Relaxed structures from a DFT study of W at the Σ5 (210)[001] symmetric tilt grain boundary in fcc Rh

They can include metastable forms and reference structures, such as a clean host or a free molecule. Learned potentials proposed many of the starting structures, and made any amorphous part.

A periodic cell (Rh149W), relaxed in r2SCAN with the first 25 atoms held:
150
Lattice="9.5015 -4.2492 0 0 8.4984 0 0 0 26.248" pbc="T T T"
Rh 6.651 -1.635 1.146
Rh 0.95 2.614 1.146
Rh 4.751 2.614 1.146
Rh 8.551 2.614 1.146
Rh 2.85 6.863 1.146
Rh 8.551 -3.368 1.787
Rh 2.85 0.881 1.787
Rh 6.651 0.881 1.787
Rh 0.95 5.13 1.787
Rh 4.751 5.13 1.787
Rh 8.551 -3.421 24.378
Rh 2.85 0.828 24.378
Rh 6.651 0.828 24.378
Rh 0.95 5.077 24.378
Rh 4.751 5.077 24.378
Rh 6.651 -1.704 25.025
Rh 0.95 2.545 25.025
Rh 4.751 2.545 25.025
Rh 8.551 2.545 25.025
Rh 2.85 6.794 25.025
Rh 0.95 0.021 26.214
Rh 4.751 0.021 26.214
Rh 8.551 0.021 26.214
Rh 2.85 4.27 26.214
Rh 6.651 4.27 26.214
Rh 4.751 -0.817 2.692
Rh 8.552 -0.817 2.692
Rh 2.851 3.432 2.692
Rh 6.651 3.432 2.692
Rh 0.951 7.681 2.692
Rh 6.651 -2.539 3.577
Rh 0.95 1.71 3.578
Rh 4.75 1.71 3.578
Rh 8.551 1.711 3.577
Rh 2.85 5.96 3.578
Rh 2.85 0.026 4.377
Rh 6.651 0.027 4.377
Rh 0.95 4.276 4.376
Rh 4.75 4.277 4.376
Rh 8.551 4.276 4.377
Rh 4.75 -1.677 5.247
Rh 8.551 -1.677 5.245
Rh 2.85 2.572 5.245
Rh 6.65 2.572 5.246
Rh 0.95 6.821 5.247
Rh 0.95 0.877 6.125
Rh 4.751 0.877 6.125
Rh 8.552 0.877 6.125
Rh 2.851 5.127 6.125
Rh 6.651 5.127 6.125
Rh 2.85 -0.812 6.913
Rh 6.651 -0.811 6.91
Rh 0.951 3.438 6.91
Rh 4.75 3.438 6.91
Rh 8.551 3.438 6.91
Rh 8.551 -2.509 7.793
Rh 2.851 1.74 7.792
Rh 6.652 1.74 7.793
Rh 0.95 5.99 7.795
Rh 4.753 5.99 7.795
Rh 0.949 0.036 8.663
Rh 4.752 0.036 8.663
Rh 8.551 0.037 8.663
Rh 2.851 4.288 8.661
Rh 6.652 4.287 8.663
Rh 6.653 -1.647 9.459
Rh 0.949 2.606 9.452
Rh 4.752 2.607 9.452
Rh 8.55 2.602 9.459
Rh 2.85 6.853 9.461
Rh 8.55 -3.374 10.349
Rh 2.85 0.874 10.342
Rh 6.652 0.875 10.349
Rh 0.948 5.126 10.351
Rh 4.752 5.127 10.351
Rh 2.851 3.422 11.247
Rh 4.752 -0.825 11.26
Rh 8.553 -0.825 11.252
Rh 6.649 3.424 11.252
Rh 0.949 7.674 11.26
Rh 6.647 -2.536 11.901
Rh 0.955 1.704 11.88
Rh 4.746 1.704 11.88
Rh 8.556 1.713 11.901
Rh 2.85 5.947 11.897
Rh 2.851 -0.002 13.09
Rh 6.651 -0.019 13.091
Rh 0.947 4.234 13.093
Rh 4.757 4.234 13.093
Rh 8.554 4.23 13.091
Rh 6.679 -2.628 14.27
Rh 8.522 1.621 14.27
Rh 0.934 1.658 14.26
Rh 4.767 1.66 14.259
Rh 2.85 5.933 14.26
Rh 4.745 -0.854 14.92
Rh 8.545 -0.874 14.927
Rh 2.85 3.374 14.91
Rh 6.659 3.376 14.928
Rh 0.958 7.645 14.921
W 2.852 0.814 15.748
Rh 8.56 -3.428 15.824
Rh 6.642 0.822 15.824
Rh 0.953 5.075 15.81
Rh 4.748 5.074 15.81
Rh 6.652 -1.704 16.701
Rh 0.972 2.534 16.695
Rh 4.728 2.535 16.695
Rh 8.551 2.545 16.701
Rh 2.85 6.818 16.69
Rh 0.963 -0.016 17.495
Rh 4.739 -0.016 17.495
Rh 8.537 -0.004 17.508
Rh 2.851 4.212 17.508
Rh 6.666 4.245 17.508
Rh 2.851 1.668 18.346
Rh 8.56 -2.564 18.372
Rh 6.644 1.685 18.372
Rh 0.953 5.93 18.365
Rh 4.748 5.93 18.365
Rh 0.95 3.373 19.248
Rh 4.751 3.374 19.248
Rh 2.85 -0.871 19.253
Rh 6.664 -0.878 19.263
Rh 8.538 3.371 19.263
Rh 0.952 0.816 20.036
Rh 4.749 0.816 20.036
Rh 8.552 0.818 20.04
Rh 2.851 5.062 20.031
Rh 6.651 5.067 20.04
Rh 4.751 -1.734 20.917
Rh 8.555 -1.737 20.919
Rh 2.85 2.52 20.94
Rh 6.648 2.513 20.919
Rh 0.951 6.764 20.917
Rh 2.85 -0.029 21.787
Rh 6.652 -0.035 21.793
Rh 0.949 4.218 21.788
Rh 4.751 4.217 21.788
Rh 8.55 4.215 21.792
Rh 6.651 -2.598 22.586
Rh 0.946 1.651 22.585
Rh 4.755 1.651 22.585
Rh 8.552 1.651 22.587
Rh 2.851 5.901 22.583
Rh 4.751 -0.871 23.474
Rh 8.553 -0.871 23.476
Rh 2.851 3.377 23.475
Rh 6.65 3.378 23.476
Rh 0.95 7.627 23.474

A periodic cell (Rh149W), relaxed in r2SCAN with the first 25 atoms held:
150
Lattice="9.5015 -4.2492 0 0 8.4984 0 0 0 26.248" pbc="T T T"
Rh 6.651 -1.635 1.146
Rh 0.95 2.614 1.146
Rh 4.751 2.614 1.146
Rh 8.551 2.614 1.146
Rh 2.85 6.863 1.146
Rh 8.551 -3.368 1.787
Rh 2.85 0.881 1.787
Rh 6.651 0.881 1.787
Rh 0.95 5.13 1.787
Rh 4.751 5.13 1.787
Rh 8.551 -3.421 24.378
Rh 2.85 0.828 24.378
Rh 6.651 0.828 24.378
Rh 0.95 5.077 24.378
Rh 4.751 5.077 24.378
Rh 6.651 -1.704 25.025
Rh 0.95 2.545 25.025
Rh 4.751 2.545 25.025
Rh 8.551 2.545 25.025
Rh 2.85 6.794 25.025
Rh 0.95 0.021 26.214
Rh 4.751 0.021 26.214
Rh 8.551 0.021 26.214
Rh 2.85 4.27 26.214
Rh 6.651 4.27 26.214
Rh 4.751 -0.818 2.693
Rh 8.553 -0.818 2.691
Rh 2.851 3.431 2.691
Rh 6.65 3.431 2.692
Rh 0.95 7.68 2.693
Rh 6.65 -2.541 3.576
Rh 0.945 1.708 3.577
Rh 4.755 1.709 3.577
Rh 8.551 1.708 3.576
Rh 2.85 5.958 3.579
Rh 2.85 0.028 4.38
Rh 6.652 0.021 4.375
Rh 0.949 4.274 4.379
Rh 4.751 4.274 4.379
Rh 8.55 4.271 4.375
Rh 8.554 -1.683 5.248
Rh 2.85 2.574 5.226
Rh 6.647 2.566 5.248
Rh 4.75 -1.681 5.251
Rh 0.949 6.817 5.251
Rh 0.952 0.871 6.127
Rh 4.749 0.871 6.127
Rh 8.552 0.873 6.123
Rh 2.85 5.117 6.132
Rh 6.651 5.122 6.123
Rh 2.85 -0.817 6.912
Rh 6.664 -0.826 6.901
Rh 0.95 3.426 6.918
Rh 4.75 3.427 6.918
Rh 8.538 3.424 6.901
Rh 8.56 -2.514 7.795
Rh 2.852 1.718 7.82
Rh 6.644 1.736 7.795
Rh 0.953 5.981 7.801
Rh 4.749 5.981 7.801
Rh 0.963 0.034 8.671
Rh 4.738 0.033 8.67
Rh 8.537 0.045 8.657
Rh 2.85 4.262 8.658
Rh 6.665 4.294 8.657
Rh 6.652 -1.655 9.463
Rh 0.973 2.583 9.47
Rh 4.728 2.583 9.47
Rh 8.551 2.594 9.463
Rh 2.85 6.866 9.474
Rh 8.56 -3.383 10.341
Rh 6.642 0.866 10.34
W 2.851 0.862 10.419
Rh 0.952 5.12 10.356
Rh 4.748 5.12 10.355
Rh 4.744 -0.813 11.242
Rh 8.545 -0.832 11.237
Rh 6.658 3.417 11.236
Rh 0.957 7.686 11.242
Rh 2.85 3.417 11.255
Rh 6.682 -2.578 11.898
Rh 0.935 1.705 11.91
Rh 4.767 1.706 11.91
Rh 8.521 1.671 11.898
Rh 2.851 5.984 11.911
Rh 2.851 0.001 13.08
Rh 6.651 -0.017 13.085
Rh 0.945 4.238 13.084
Rh 4.759 4.237 13.084
Rh 8.553 4.232 13.085
Rh 6.647 -2.586 14.269
Rh 0.951 1.655 14.289
Rh 4.748 1.655 14.289
Rh 8.553 1.663 14.269
Rh 2.85 5.895 14.272
Rh 4.751 -0.866 14.903
Rh 8.554 -0.866 14.912
Rh 2.851 3.379 14.918
Rh 6.65 3.383 14.912
Rh 0.951 7.632 14.903
Rh 8.55 -3.419 15.818
Rh 2.85 0.83 15.822
Rh 6.652 0.831 15.818
Rh 0.948 5.081 15.814
Rh 4.752 5.081 15.814
Rh 6.652 -1.695 16.705
Rh 0.949 2.558 16.712
Rh 4.752 2.558 16.712
Rh 8.55 2.554 16.705
Rh 2.85 6.804 16.702
Rh 0.95 -0.014 17.502
Rh 4.752 -0.013 17.501
Rh 8.551 -0.012 17.503
Rh 2.851 4.239 17.504
Rh 6.652 4.237 17.502
Rh 8.551 -2.56 18.373
Rh 2.85 1.69 18.374
Rh 6.651 1.69 18.373
Rh 0.949 5.939 18.371
Rh 4.751 5.939 18.371
Rh 2.85 -0.865 19.251
Rh 6.651 -0.865 19.254
Rh 0.951 3.385 19.255
Rh 4.75 3.385 19.255
Rh 8.551 3.384 19.254
Rh 0.95 0.821 20.037
Rh 4.751 0.821 20.037
Rh 8.552 0.822 20.038
Rh 2.851 5.072 20.038
Rh 6.651 5.071 20.038
Rh 4.751 -1.731 20.92
Rh 8.552 -1.731 20.922
Rh 2.851 2.518 20.922
Rh 6.651 2.518 20.922
Rh 0.95 6.768 20.921
Rh 2.85 -0.03 21.79
Rh 6.651 -0.03 21.79
Rh 0.95 4.22 21.791
Rh 4.75 4.22 21.791
Rh 8.551 4.22 21.79
Rh 6.652 -2.596 22.585
Rh 0.951 1.653 22.585
Rh 4.751 1.653 22.585
Rh 8.552 1.653 22.585
Rh 2.851 5.902 22.585
Rh 4.751 -0.871 23.475
Rh 8.552 -0.871 23.475
Rh 2.851 3.378 23.476
Rh 6.651 3.379 23.475
Rh 0.95 7.627 23.475

A periodic cell (Rh149W), relaxed in r2SCAN with the first 25 atoms held:
150
Lattice="9.5015 -4.2492 0 0 8.4984 0 0 0 26.248" pbc="T T T"
Rh 6.651 -1.635 1.146
Rh 0.95 2.614 1.146
Rh 4.751 2.614 1.146
Rh 8.551 2.614 1.146
Rh 2.85 6.863 1.146
Rh 8.551 -3.368 1.787
Rh 2.85 0.881 1.787
Rh 6.651 0.881 1.787
Rh 0.95 5.13 1.787
Rh 4.751 5.13 1.787
Rh 8.551 -3.421 24.378
Rh 2.85 0.828 24.378
Rh 6.651 0.828 24.378
Rh 0.95 5.077 24.378
Rh 4.751 5.077 24.378
Rh 6.651 -1.704 25.025
Rh 0.95 2.545 25.025
Rh 4.751 2.545 25.025
Rh 8.551 2.545 25.025
Rh 2.85 6.794 25.025
Rh 0.95 0.021 26.214
Rh 4.751 0.021 26.214
Rh 8.551 0.021 26.214
Rh 2.85 4.27 26.214
Rh 6.651 4.27 26.214
Rh 4.751 -0.818 2.693
Rh 8.552 -0.818 2.693
Rh 2.85 3.431 2.693
Rh 6.652 3.431 2.693
Rh 0.95 7.679 2.694
Rh 6.651 -2.54 3.577
Rh 0.95 1.708 3.577
Rh 4.751 1.709 3.577
Rh 8.552 1.708 3.578
Rh 2.849 5.958 3.578
Rh 2.85 0.025 4.377
Rh 6.651 0.025 4.377
Rh 0.95 4.272 4.382
Rh 4.75 4.274 4.377
Rh 8.551 4.274 4.378
Rh 4.75 -1.68 5.246
Rh 8.55 -1.68 5.246
Rh 2.85 2.569 5.246
Rh 6.651 2.569 5.246
Rh 0.949 6.819 5.248
Rh 0.95 0.875 6.126
Rh 4.751 0.874 6.123
Rh 8.552 0.874 6.127
Rh 2.85 5.123 6.127
Rh 6.651 5.124 6.123
Rh 2.849 -0.815 6.913
Rh 6.65 -0.814 6.912
Rh 0.95 3.434 6.915
Rh 4.751 3.435 6.912
Rh 8.552 3.435 6.913
Rh 8.55 -2.512 7.796
Rh 2.852 1.737 7.795
Rh 6.653 1.737 7.793
Rh 0.951 5.987 7.797
Rh 4.75 5.986 7.792
Rh 0.95 0.038 8.668
Rh 4.752 0.031 8.656
Rh 8.551 0.034 8.667
Rh 2.851 4.283 8.667
Rh 6.65 4.281 8.656
Rh 0.95 2.608 9.443
Rh 6.652 -1.651 9.456
Rh 4.75 2.598 9.456
Rh 8.553 2.599 9.461
Rh 2.848 6.848 9.461
Rh 8.538 -3.379 10.347
Rh 2.864 0.871 10.347
Rh 6.649 0.872 10.343
Rh 4.753 5.122 10.343
Rh 0.95 5.114 10.359
Rh 4.753 -0.829 11.243
Rh 6.649 3.42 11.243
Rh 0.95 7.66 11.249
Rh 8.549 -0.834 11.258
Rh 2.853 3.415 11.257
Rh 6.645 -2.544 11.895
Rh 0.95 1.675 11.914
Rh 4.757 1.706 11.895
Rh 8.541 1.697 11.899
Rh 2.86 5.946 11.899
Rh 2.864 -0.016 13.109
Rh 6.644 -0.018 13.088
Rh 0.951 4.224 13.095
Rh 4.761 4.231 13.089
Rh 8.54 4.233 13.108
Rh 6.64 -2.599 14.263
Rh 4.761 1.649 14.263
Rh 8.543 1.647 14.274
W 0.95 1.669 14.27
Rh 2.858 5.896 14.274
Rh 4.759 -0.867 14.924
Rh 8.569 -0.889 14.873
Rh 2.834 3.36 14.873
Rh 6.645 3.382 14.925
Rh 0.951 7.636 14.877
Rh 8.571 -3.421 15.771
Rh 2.831 0.829 15.771
Rh 6.638 0.848 15.831
Rh 0.95 5.052 15.822
Rh 4.763 5.097 15.831
Rh 6.663 -1.704 16.7
Rh 0.949 2.544 16.69
Rh 4.739 2.545 16.7
Rh 8.551 2.55 16.701
Rh 2.85 6.799 16.702
Rh 0.951 -0.017 17.497
Rh 4.771 -0.027 17.525
Rh 8.546 -0.023 17.501
Rh 2.856 4.226 17.501
Rh 6.631 4.222 17.526
Rh 8.552 -2.567 18.369
Rh 2.85 1.682 18.369
Rh 6.652 1.686 18.377
Rh 0.95 5.933 18.366
Rh 4.75 5.936 18.377
Rh 2.849 -0.865 19.248
Rh 8.553 3.384 19.248
Rh 6.656 -0.873 19.252
Rh 0.95 3.386 19.271
Rh 4.745 3.376 19.252
Rh 0.95 0.823 20.033
Rh 4.751 0.817 20.042
Rh 8.552 0.82 20.036
Rh 2.851 5.069 20.037
Rh 6.65 5.066 20.041
Rh 4.751 -1.732 20.923
Rh 8.546 -1.732 20.92
Rh 2.856 2.517 20.92
Rh 6.652 2.517 20.923
Rh 0.95 6.767 20.919
Rh 2.85 -0.03 21.789
Rh 6.652 -0.031 21.792
Rh 0.95 4.218 21.791
Rh 4.75 4.218 21.792
Rh 8.551 4.219 21.789
Rh 6.65 -2.598 22.587
Rh 0.951 1.65 22.586
Rh 4.752 1.651 22.588
Rh 8.553 1.653 22.585
Rh 2.85 5.902 22.585
Rh 4.751 -0.871 23.476
Rh 8.552 -0.872 23.474
Rh 2.851 3.377 23.474
Rh 6.651 3.378 23.476
Rh 0.95 7.628 23.474

A periodic cell (Rh149W), relaxed in r2SCAN with the first 25 atoms held:
150
Lattice="9.5015 -4.2492 0 0 8.4984 0 0 0 26.248" pbc="T T T"
Rh 6.651 -1.635 1.146
Rh 0.95 2.614 1.146
Rh 4.751 2.614 1.146
Rh 8.551 2.614 1.146
Rh 2.85 6.863 1.146
Rh 8.551 -3.368 1.787
Rh 2.85 0.881 1.787
Rh 6.651 0.881 1.787
Rh 0.95 5.13 1.787
Rh 4.751 5.13 1.787
Rh 8.551 -3.421 24.378
Rh 2.85 0.828 24.378
Rh 6.651 0.828 24.378
Rh 0.95 5.077 24.378
Rh 4.751 5.077 24.378
Rh 6.651 -1.704 25.025
Rh 0.95 2.545 25.025
Rh 4.751 2.545 25.025
Rh 8.551 2.545 25.025
Rh 2.85 6.794 25.025
Rh 0.95 0.021 26.214
Rh 4.751 0.021 26.214
Rh 8.551 0.021 26.214
Rh 2.85 4.27 26.214
Rh 6.651 4.27 26.214
Rh 4.751 -0.817 2.691
Rh 8.551 -0.819 2.694
Rh 2.851 3.43 2.693
Rh 6.651 3.432 2.692
Rh 0.95 7.681 2.693
Rh 6.65 -2.541 3.575
Rh 0.95 1.707 3.577
Rh 4.751 1.708 3.575
Rh 8.552 1.71 3.578
Rh 2.849 5.959 3.578
Rh 2.85 0.026 4.378
Rh 6.651 0.025 4.375
Rh 0.95 4.274 4.377
Rh 4.749 4.274 4.375
Rh 8.551 4.275 4.378
Rh 4.749 -1.68 5.245
Rh 8.545 -1.68 5.248
Rh 2.854 2.569 5.248
Rh 6.65 2.57 5.245
Rh 0.949 6.82 5.248
Rh 0.95 0.877 6.13
Rh 4.751 0.871 6.121
Rh 8.551 0.875 6.127
Rh 2.85 5.124 6.126
Rh 6.65 5.12 6.121
Rh 2.848 -0.813 6.916
Rh 6.655 -0.82 6.913
Rh 0.949 3.438 6.896
Rh 4.745 3.429 6.912
Rh 8.553 3.436 6.916
Rh 8.551 -2.518 7.798
Rh 2.85 1.731 7.798
Rh 6.652 1.736 7.789
Rh 0.95 5.982 7.801
Rh 4.749 5.985 7.789
Rh 4.771 0.021 8.639
Rh 6.63 4.27 8.639
Rh 0.95 0.031 8.669
Rh 8.545 0.025 8.665
Rh 2.855 4.275 8.665
Rh 6.663 -1.657 9.465
Rh 0.95 2.592 9.475
Rh 4.738 2.592 9.465
Rh 8.55 2.597 9.462
Rh 2.85 6.847 9.462
Rh 6.637 0.892 10.333
Rh 0.949 5.097 10.344
Rh 4.763 5.142 10.332
Rh 8.57 -3.377 10.398
Rh 2.829 0.872 10.397
Rh 4.758 -0.827 11.24
Rh 6.642 3.422 11.239
Rh 8.566 -0.849 11.292
Rh 2.834 3.401 11.291
Rh 0.949 7.675 11.287
Rh 6.637 -2.55 11.907
W 0.949 1.716 11.896
Rh 4.763 1.699 11.906
Rh 8.541 1.695 11.895
Rh 2.859 5.943 11.895
Rh 2.862 -0.018 13.069
Rh 6.641 -0.017 13.089
Rh 0.95 4.224 13.083
Rh 4.76 4.232 13.088
Rh 8.54 4.231 13.069
Rh 6.644 -2.594 14.275
Rh 0.949 1.633 14.253
Rh 8.54 1.647 14.27
Rh 4.754 1.656 14.275
Rh 2.859 5.897 14.27
Rh 4.753 -0.87 14.92
Rh 8.548 -0.875 14.909
Rh 2.854 3.375 14.909
Rh 6.649 3.379 14.92
Rh 0.95 7.621 14.912
Rh 8.538 -3.423 15.817
Rh 2.861 0.826 15.817
Rh 6.648 0.828 15.823
Rh 0.949 5.07 15.806
Rh 4.752 5.077 15.823
Rh 6.651 -1.699 16.708
Rh 0.949 2.559 16.72
Rh 4.748 2.55 16.708
Rh 8.553 2.551 16.702
Rh 2.847 6.8 16.702
Rh 0.95 -0.012 17.497
Rh 4.751 -0.017 17.509
Rh 8.55 -0.015 17.498
Rh 2.85 4.234 17.498
Rh 6.65 4.232 17.509
Rh 8.55 -2.563 18.371
Rh 2.85 1.687 18.371
Rh 6.651 1.687 18.374
Rh 0.949 5.937 18.369
Rh 4.749 5.936 18.374
Rh 2.849 -0.868 19.252
Rh 6.649 -0.867 19.253
Rh 0.949 3.381 19.251
Rh 4.751 3.382 19.253
Rh 8.551 3.382 19.251
Rh 0.95 0.82 20.036
Rh 4.75 0.82 20.04
Rh 8.551 0.819 20.036
Rh 2.85 5.069 20.036
Rh 6.651 5.069 20.04
Rh 4.75 -1.733 20.921
Rh 8.551 -1.734 20.921
Rh 2.851 2.516 20.921
Rh 6.651 2.516 20.921
Rh 0.95 6.766 20.919
Rh 2.85 -0.032 21.79
Rh 6.651 -0.031 21.79
Rh 0.95 4.216 21.785
Rh 4.75 4.218 21.79
Rh 8.551 4.218 21.789
Rh 6.651 -2.597 22.585
Rh 0.95 1.651 22.586
Rh 4.751 1.652 22.586
Rh 8.552 1.651 22.584
Rh 2.85 5.9 22.584
Rh 4.751 -0.872 23.475
Rh 8.552 -0.872 23.474
Rh 2.85 3.378 23.474
Rh 6.652 3.377 23.474
Rh 0.95 7.625 23.474

A periodic cell (Rh149W), relaxed in r2SCAN with the first 25 atoms held:
150
Lattice="9.5015 -4.2492 0 0 8.4984 0 0 0 26.248" pbc="T T T"
Rh 6.651 -1.635 1.146
Rh 0.95 2.614 1.146
Rh 4.751 2.614 1.146
Rh 8.551 2.614 1.146
Rh 2.85 6.863 1.146
Rh 8.551 -3.368 1.787
Rh 2.85 0.881 1.787
Rh 6.651 0.881 1.787
Rh 0.95 5.13 1.787
Rh 4.751 5.13 1.787
Rh 8.551 -3.421 24.378
Rh 2.85 0.828 24.378
Rh 6.651 0.828 24.378
Rh 0.95 5.077 24.378
Rh 4.751 5.077 24.378
Rh 6.651 -1.704 25.025
Rh 0.95 2.545 25.025
Rh 4.751 2.545 25.025
Rh 8.551 2.545 25.025
Rh 2.85 6.794 25.025
Rh 0.95 0.021 26.214
Rh 4.751 0.021 26.214
Rh 8.551 0.021 26.214
Rh 2.85 4.27 26.214
Rh 6.651 4.27 26.214
Rh 4.751 -0.815 2.692
Rh 8.552 -0.815 2.692
Rh 2.85 3.435 2.692
Rh 6.651 3.435 2.692
Rh 0.95 7.684 2.692
Rh 6.651 -2.535 3.577
Rh 0.95 1.714 3.578
Rh 4.75 1.714 3.578
Rh 8.551 1.714 3.578
Rh 2.85 5.964 3.578
Rh 2.85 0.031 4.377
Rh 6.651 0.032 4.377
Rh 0.95 4.282 4.376
Rh 4.75 4.281 4.377
Rh 8.551 4.281 4.377
Rh 4.75 -1.671 5.245
Rh 8.551 -1.671 5.246
Rh 2.849 2.578 5.246
Rh 6.65 2.578 5.245
Rh 0.949 6.827 5.247
Rh 0.95 0.885 6.125
Rh 4.751 0.885 6.125
Rh 8.552 0.885 6.125
Rh 2.85 5.135 6.125
Rh 6.651 5.134 6.125
Rh 2.85 -0.803 6.911
Rh 6.65 -0.802 6.91
Rh 0.95 3.448 6.911
Rh 4.751 3.447 6.91
Rh 8.551 3.446 6.911
Rh 8.552 -2.498 7.793
Rh 2.851 1.751 7.793
Rh 6.652 1.751 7.795
Rh 0.95 6 7.795
Rh 4.751 6 7.795
Rh 0.95 0.048 8.665
Rh 4.75 0.049 8.661
Rh 8.552 0.05 8.663
Rh 2.85 4.299 8.663
Rh 6.651 4.298 8.661
Rh 0.95 2.617 9.45
Rh 6.652 -1.633 9.457
Rh 4.749 2.616 9.457
Rh 8.552 2.617 9.459
Rh 2.85 6.867 9.46
Rh 8.552 -3.357 10.347
Rh 2.849 0.892 10.347
Rh 6.649 0.889 10.346
Rh 4.751 5.138 10.346
Rh 0.949 5.143 10.353
Rh 4.747 -0.813 11.248
Rh 6.654 3.437 11.248
Rh 8.546 -0.809 11.252
Rh 2.855 3.441 11.252
Rh 0.95 7.694 11.261
Rh 6.653 -2.526 11.9
Rh 4.749 1.724 11.9
Rh 8.547 1.725 11.902
Rh 0.95 1.75 11.882
Rh 2.853 5.974 11.902
Rh 2.859 -0.01 13.098
Rh 6.629 0.006 13.053
Rh 0.951 4.225 13.098
Rh 8.544 4.239 13.098
Rh 4.775 4.256 13.053
Rh 6.653 -2.623 14.271
Rh 0.95 1.59 14.261
Rh 4.748 1.627 14.271
Rh 8.548 1.632 14.272
Rh 2.854 5.881 14.272
Rh 4.773 -0.901 14.894
Rh 8.561 -0.888 14.927
Rh 6.63 3.348 14.893
Rh 2.843 3.361 14.927
Rh 0.951 7.619 14.896
Rh 8.564 -3.429 15.82
Rh 2.838 0.82 15.82
Rh 6.647 0.815 15.819
Rh 0.95 5.041 15.82
Rh 4.754 5.065 15.819
Rh 6.648 -1.716 16.7
W 0.95 2.539 16.678
Rh 4.754 2.533 16.7
Rh 8.55 2.533 16.703
Rh 2.852 6.782 16.704
Rh 0.951 -0.023 17.493
Rh 4.755 -0.029 17.503
Rh 8.562 -0.046 17.493
Rh 2.84 4.203 17.493
Rh 6.648 4.221 17.503
Rh 8.566 -2.576 18.354
Rh 2.837 1.673 18.355
Rh 6.633 1.695 18.382
Rh 0.95 5.903 18.379
Rh 4.769 5.944 18.383
Rh 2.85 -0.882 19.247
Rh 6.659 -0.883 19.249
Rh 0.951 3.357 19.216
Rh 4.743 3.366 19.249
Rh 8.552 3.366 19.247
Rh 0.951 0.809 20.038
Rh 8.548 0.803 20.035
Rh 2.854 5.052 20.035
Rh 4.767 0.799 20.054
Rh 6.636 5.048 20.055
Rh 4.751 -1.741 20.925
Rh 8.555 -1.744 20.917
Rh 2.848 2.506 20.917
Rh 6.652 2.508 20.925
Rh 0.951 6.754 20.917
Rh 2.849 -0.036 21.786
Rh 6.656 -0.041 21.788
Rh 0.95 4.217 21.806
Rh 4.746 4.208 21.788
Rh 8.552 4.213 21.786
Rh 6.652 -2.606 22.588
Rh 4.75 1.644 22.588
Rh 8.553 1.648 22.584
Rh 0.95 1.651 22.582
Rh 2.851 5.897 22.584
Rh 4.751 -0.874 23.476
Rh 8.549 -0.875 23.472
Rh 2.854 3.375 23.473
Rh 6.651 3.375 23.475
Rh 0.951 7.625 23.473
